Relaxed structures: Fm-3m MgS(100) on P-4m2 AlInP2(001) [zincblende (100)]

5 cells of MgS(100) on 4 of AlInP2(001), with [031] along [010]; the film is strained by −2.3% and −2.3% in the plane and +1.7% along its normal. The learned potential PET-MAD placed the film on the substrate, for up to three pairs of terminations. DFT then relaxed up to 6 Å on each side of the interface, with the rest of the substrate held and the rest of the film rigid, and the same atoms of each slab alone.

The interface (16 Al, 16 In, 35 Mg, 32 P and 35 S atoms), relaxed in r2SCAN+rVV10:
134
Lattice="0 7.9992 0 -7.9992 0 0 0 0 53.76" pbc="T T F"
In -0.004 0.006 7.185
In -4.003 4.006 7.185
P -4.001 1.654 7.486
P -0.002 2.36 7.487
P -0.002 5.654 7.486
P -4.002 6.36 7.487
Al -6.001 2.001 8.847
Al -2.003 1.999 8.845
Al -6.002 5.999 8.845
Al -2.001 6 8.847
P -6.015 0.001 10.165
P -5.98 3.999 10.166
P -2.015 4.001 10.165
P -1.981 7.998 10.166
In -4 0 11.71
In 0 0 11.71
In -4 4 11.71
In 0 4 11.71
P -4 2 13.26
P 0 2 13.26
P -4 5.999 13.26
P 0 5.999 13.26
Al -5.999 2 14.554
Al -2 2 14.554
Al -5.999 5.999 14.554
Al -2 5.999 14.554
P -5.999 0 15.848
P -2 0 15.848
P -5.999 4 15.848
P -2 4 15.848
In -4 0 17.398
In 0 0 17.398
In -4 4 17.398
In 0 4 17.398
P -4 2 18.948
P 0 2 18.948
P -4 5.999 18.948
P 0 5.999 18.948
Al -5.999 2 20.242
Al -2 2 20.242
Al -5.999 5.999 20.242
Al -2 5.999 20.242
P -5.999 0 21.536
P -2 0 21.536
P -5.999 4 21.536
P -2 4 21.536
In -3.989 4.028 23.108
In -0.006 4.02 23.072
In -3.994 7.98 23.071
In -0.011 7.972 23.108
P -3.976 1.977 24.593
P -0.025 2.023 24.594
P -3.981 6.033 24.671
P -0.021 5.968 24.672
Al -6 2.003 25.849
Al -2.001 2.001 25.928
Al -6 6.001 25.961
Al -2.002 6 26.027
P -6.352 0.051 27.221
P -5.65 3.954 27.223
P -1.687 0.042 27.34
P -2.316 3.958 27.342
In -4.055 0.323 27.933
In -7.947 3.678 27.933
Mg -1.116 0.268 29.983
Mg -2.88 3.726 29.988
S -3.637 1.201 30.374
S -0.36 2.794 30.373
S -1.998 5.998 30.653
S -5.205 4.404 30.764
S -6.791 7.59 30.764
Mg -5.998 1.997 30.854
Mg -7.581 5.241 30.963
Mg -4.414 6.752 30.963
Mg -5.139 4.385 33.349
Mg -1.998 5.997 33.309
Mg -6.856 7.607 33.349
S -1.222 0.405 33.358
S -5.998 1.997 33.363
S -2.774 3.589 33.357
S -7.596 5.151 33.414
S -4.399 6.842 33.414
Mg -3.555 1.237 33.456
Mg -0.441 2.756 33.457
Mg -1.198 0.396 36.018
S -3.598 1.196 36.018
Mg -5.997 1.996 36.018
S -0.398 2.796 36.018
Mg -2.798 3.596 36.018
S -5.197 4.396 36.018
Mg -7.597 5.196 36.018
S -1.998 5.996 36.018
Mg -4.397 6.796 36.018
S -6.797 7.596 36.018
S -1.198 0.396 38.651
Mg -3.598 1.196 38.651
S -5.997 1.996 38.651
Mg -0.398 2.796 38.651
S -2.798 3.596 38.651
Mg -5.197 4.396 38.651
S -7.597 5.196 38.651
Mg -1.998 5.996 38.651
S -4.397 6.796 38.651
Mg -6.797 7.596 38.651
Mg -1.198 0.396 41.284
S -3.598 1.196 41.284
Mg -5.997 1.996 41.284
S -0.398 2.796 41.284
Mg -2.798 3.596 41.284
S -5.197 4.396 41.284
Mg -7.597 5.196 41.284
S -1.998 5.996 41.284
Mg -4.397 6.796 41.284
S -6.797 7.596 41.284
S -1.198 0.393 43.882
S -5.998 1.993 43.882
S -2.798 3.593 43.882
S -7.597 5.193 43.882
S -4.398 6.793 43.882
Mg -3.598 1.194 43.971
Mg -0.399 2.794 43.971
Mg -5.198 4.394 43.971
Mg -1.998 5.994 43.971
Mg -6.798 7.593 43.971
Mg -1.199 0.393 46.417
Mg -5.999 1.993 46.417
Mg -2.799 3.593 46.417
Mg -7.599 5.193 46.417
Mg -4.399 6.793 46.417
S -3.598 1.192 46.613
S -0.398 2.792 46.613
S -5.198 4.392 46.613
S -1.998 5.991 46.613
S -6.798 7.591 46.613

The strained slab of Fm-3m MgS(100) alone (35 Mg and 35 S atoms), relaxed in r2SCAN+rVV10:
70
Lattice="0 7.9992 0 -7.9992 0 0 0 0 30.24" pbc="T T F"
S -3.599 1.196 7.147
S -0.399 2.796 7.147
S -5.198 4.396 7.147
S -1.999 5.996 7.147
S -6.798 7.596 7.147
Mg -1.199 0.396 7.345
Mg -5.998 1.996 7.345
Mg -2.799 3.596 7.345
Mg -7.598 5.196 7.345
Mg -4.399 6.796 7.345
Mg -3.598 1.197 9.807
Mg -0.399 2.797 9.807
Mg -5.198 4.396 9.807
Mg -1.998 5.996 9.807
Mg -6.798 7.596 9.807
S -1.199 0.397 9.874
S -5.998 1.997 9.874
S -2.798 3.597 9.874
S -7.598 5.197 9.874
S -4.398 6.796 9.874
Mg -1.198 0.398 12.488
S -3.598 1.198 12.488
Mg -5.998 1.998 12.488
S -0.398 2.798 12.488
Mg -2.798 3.598 12.488
S -5.198 4.398 12.488
Mg -7.598 5.198 12.488
S -1.998 5.998 12.488
Mg -4.398 6.798 12.488
S -6.798 7.598 12.488
S -1.198 0.398 15.121
Mg -3.598 1.198 15.121
S -5.998 1.998 15.121
Mg -0.398 2.798 15.121
S -2.798 3.598 15.121
Mg -5.198 4.398 15.121
S -7.598 5.198 15.121
Mg -1.998 5.998 15.121
S -4.398 6.798 15.121
Mg -6.798 7.598 15.121
Mg -1.198 0.398 17.753
S -3.598 1.198 17.753
Mg -5.998 1.998 17.753
S -0.398 2.798 17.753
Mg -2.798 3.598 17.753
S -5.198 4.398 17.753
Mg -7.598 5.198 17.753
S -1.998 5.998 17.753
Mg -4.398 6.798 17.753
S -6.798 7.598 17.753
S -1.199 0.395 20.352
Mg -3.599 1.196 20.441
S -5.998 1.995 20.352
Mg -0.399 2.796 20.441
S -2.798 3.595 20.352
Mg -5.199 4.396 20.441
S -7.598 5.195 20.352
Mg -1.999 5.995 20.441
S -4.398 6.795 20.352
Mg -6.798 7.595 20.441
Mg -1.2 0.395 22.886
Mg -5.999 1.995 22.886
Mg -2.8 3.595 22.886
Mg -7.599 5.195 22.886
Mg -4.399 6.795 22.886
S -3.598 1.194 23.083
S -0.399 2.793 23.083
S -5.198 4.393 23.083
S -1.999 5.993 23.083
S -6.798 7.593 23.083
